Relaxed structures from a DFT study of Nb on Ti's site at the coherent twin boundary through the cations on (111) in TiN (Fm-3m)

They can include metastable forms and reference structures, such as a clean host or a free molecule. Learned potentials proposed many of the starting structures, and made any amorphous part.

A guest at one site (N126NbTi125), relaxed in r2SCAN:
252
Lattice="8.9782 0 0 -4.4891 7.7754 0 0 0 34.3876" pbc="T T T"
Nb 1.496 0.864 1.154
Ti 4.496 0.863 1.151
Ti 7.475 0.863 1.151
Ti -0.003 3.462 1.151
Ti 2.996 3.462 1.151
Ti 5.985 3.456 1.153
Ti -1.492 6.042 1.151
Ti 1.496 6.048 1.155
Ti 4.485 6.042 1.151
N -0.033 1.747 2.399
N 3.025 1.747 2.399
N 5.985 1.727 2.372
N -1.496 4.32 2.372
N 1.496 4.319 2.371
N 4.489 4.32 2.372
N -2.993 6.874 2.399
N -0.001 6.912 2.371
N 2.993 6.912 2.371
Ti 5.985 0 3.588
Ti 1.496 2.598 3.595
Ti 4.491 2.593 3.591
Ti 7.48 2.593 3.591
Ti 0 5.184 3.588
Ti 2.992 5.184 3.588
Ti 5.985 5.182 3.591
Ti -1.491 7.772 3.595
Ti 4.484 7.772 3.595
N 1.496 0.864 4.826
N 4.49 0.862 4.831
N 7.481 0.862 4.831
N 0.001 3.458 4.831
N 2.992 3.458 4.831
N 5.985 3.456 4.828
N -1.494 6.047 4.831
N 1.496 6.048 4.828
N 4.487 6.047 4.831
Ti 0.001 1.727 6.047
Ti 2.992 1.727 6.047
Ti 5.985 1.729 6.05
Ti -1.497 4.319 6.05
Ti 4.49 4.319 6.05
Ti -2.993 6.912 6.047
Ti 1.496 4.322 6.051
Ti 0.002 6.91 6.051
Ti 2.991 6.91 6.051
N 0 0 7.237
N 2.993 0 7.237
N 5.985 0 7.238
N -1.496 2.592 7.238
N 1.496 2.592 7.237
N 4.489 2.592 7.238
N -2.993 5.184 7.238
N 0 5.184 7.238
N 2.993 5.184 7.238
Ti 1.496 0.864 8.531
Ti 4.489 0.864 8.531
Ti 7.482 0.864 8.531
Ti 0 3.456 8.531
Ti 2.993 3.456 8.531
Ti 5.985 3.456 8.533
Ti -1.497 6.047 8.531
Ti 1.496 6.048 8.531
Ti 4.489 6.047 8.531
N 0 0 9.824
N 2.993 0 9.824
N 5.985 0 9.825
N -1.496 2.592 9.824
N 1.496 2.592 9.824
N 4.489 2.592 9.824
N -2.993 5.184 9.824
N 0 5.184 9.825
N 2.993 5.184 9.825
Ti 0 1.728 11.012
Ti 2.993 1.728 11.012
Ti 5.985 1.728 11.012
Ti -1.496 4.32 11.012
Ti 1.496 4.319 11.012
Ti 4.489 4.32 11.012
Ti -2.993 6.911 11.012
Ti 0 6.912 11.012
Ti 2.993 6.912 11.012
N 1.496 0.864 12.231
N 4.489 0.864 12.232
N 7.482 0.864 12.232
N 0 3.456 12.232
N 2.993 3.456 12.232
N 5.985 3.456 12.232
N -1.496 6.048 12.232
N 1.496 6.048 12.231
N 4.489 6.048 12.232
Ti 0 0 13.469
Ti 2.993 0 13.469
Ti 5.985 0 13.469
Ti -1.496 2.592 13.469
Ti 1.496 2.592 13.469
Ti 4.489 2.592 13.469
Ti -2.993 5.184 13.469
Ti 0 5.184 13.469
Ti 2.993 5.184 13.469
N 0 1.728 14.682
N 2.993 1.728 14.682
N 5.985 1.728 14.682
N -1.496 4.32 14.682
N 1.496 4.32 14.682
N 4.489 4.32 14.682
N -2.993 6.912 14.682
N 0 6.911 14.682
N 2.993 6.911 14.682
Ti 1.496 0.864 15.897
Ti 4.489 0.864 15.898
Ti 7.482 0.864 15.898
Ti 0 3.456 15.898
Ti 2.993 3.456 15.898
Ti 5.985 3.456 15.897
Ti -1.496 6.048 15.898
Ti 1.496 6.048 15.897
Ti 4.489 6.048 15.898
N 0 0 17.122
N 2.993 0 17.122
N 5.985 0 17.122
N -1.496 2.592 17.122
N 1.496 2.592 17.122
N 4.489 2.592 17.122
N -2.993 5.184 17.122
N 0 5.184 17.122
N 2.993 5.184 17.122
Ti 0 1.728 18.346
Ti 2.993 1.728 18.346
Ti 5.985 1.728 18.346
Ti -1.496 4.32 18.346
Ti 1.496 4.32 18.346
Ti 4.489 4.32 18.346
Ti -2.993 6.912 18.346
Ti 0 6.911 18.346
Ti 2.993 6.911 18.346
N 1.496 0.864 19.561
N 4.489 0.864 19.561
N 7.482 0.864 19.561
N 0 3.456 19.561
N 2.993 3.456 19.561
N 5.985 3.456 19.561
N -1.496 6.048 19.561
N 1.496 6.048 19.561
N 4.489 6.048 19.561
Ti 0 0 20.775
Ti 2.993 0 20.775
Ti 5.985 0 20.775
Ti -1.497 2.592 20.775
Ti 1.496 2.592 20.775
Ti 4.489 2.592 20.775
Ti -2.993 5.183 20.775
Ti 0 5.184 20.775
Ti 2.992 5.184 20.775
N 0 1.728 22.012
N 2.993 1.728 22.012
N 5.985 1.728 22.012
N -1.496 4.32 22.012
N 1.496 4.32 22.013
N 4.489 4.32 22.012
N -2.993 6.912 22.012
N 0 6.911 22.013
N 2.993 6.911 22.013
Ti 1.496 0.864 23.233
Ti 4.489 0.864 23.232
Ti 7.482 0.864 23.232
Ti 0 3.456 23.232
Ti 2.993 3.456 23.232
Ti 5.985 3.456 23.233
Ti -1.497 6.047 23.232
Ti 1.496 6.048 23.233
Ti 4.489 6.047 23.232
N 0 0 24.419
N 2.993 0 24.419
N 5.985 0 24.419
N -1.496 2.592 24.419
N 1.496 2.592 24.419
N 4.489 2.592 24.419
N -2.993 5.184 24.419
N 0 5.184 24.419
N 2.993 5.184 24.419
Ti 0 1.728 25.713
Ti 2.993 1.728 25.713
Ti 5.985 1.728 25.712
Ti -1.496 4.32 25.712
Ti 1.496 4.319 25.713
Ti 4.489 4.32 25.712
Ti -2.993 6.911 25.713
Ti -0.001 6.912 25.713
Ti 2.994 6.912 25.713
N 0 0 27.006
N 2.993 0 27.006
N 5.985 0 27.007
N -1.496 2.592 27.006
N 1.496 2.592 27.006
N 4.489 2.592 27.006
N -2.993 5.184 27.006
N 0 5.184 27.007
N 2.993 5.184 27.007
Ti 1.496 0.864 28.193
Ti 4.489 0.864 28.196
Ti 7.482 0.864 28.196
Ti 0 3.455 28.196
Ti 2.993 3.455 28.196
Ti 5.985 3.456 28.194
Ti -1.497 6.048 28.196
Ti 1.496 6.048 28.19
Ti 4.489 6.048 28.196
N 0 1.728 29.414
N 2.993 1.728 29.414
N 5.985 1.728 29.414
N -1.497 4.319 29.414
N 1.496 4.32 29.413
N 4.489 4.319 29.414
N -2.993 6.911 29.414
N 0.001 6.911 29.413
N 2.992 6.911 29.413
Ti 5.985 -0.001 30.649
Ti 0.001 5.184 30.649
Ti 2.992 5.184 30.649
Ti 0.003 0.002 30.651
Ti 2.99 0.002 30.651
Ti 1.496 2.589 30.651
Ti 4.493 2.594 30.65
Ti 7.478 2.594 30.65
Ti 5.985 5.18 30.65
N 1.496 0.864 31.869
N 4.491 0.865 31.864
N 7.48 0.865 31.864
N -0.002 3.457 31.864
N 2.994 3.457 31.864
N 5.985 3.456 31.868
N -1.496 6.046 31.864
N 1.496 6.048 31.866
N 4.489 6.046 31.864
Ti -0.004 1.73 33.077
Ti 2.997 1.73 33.077
Ti 5.985 1.73 33.086
Ti -1.499 4.318 33.086
Ti 1.496 4.321 33.084
Ti 4.491 4.318 33.086
Ti -2.993 6.906 33.077
Ti 0.001 6.911 33.084
Ti 2.991 6.911 33.084
N 5.985 0.001 34.312
N -1.496 2.591 34.313
N 1.496 2.627 34.286
N 4.488 2.591 34.313
N -2.993 5.184 34.313
N 0 5.183 34.312
N 2.993 5.183 34.312
N -1.466 7.758 34.286
N 4.458 7.758 34.286
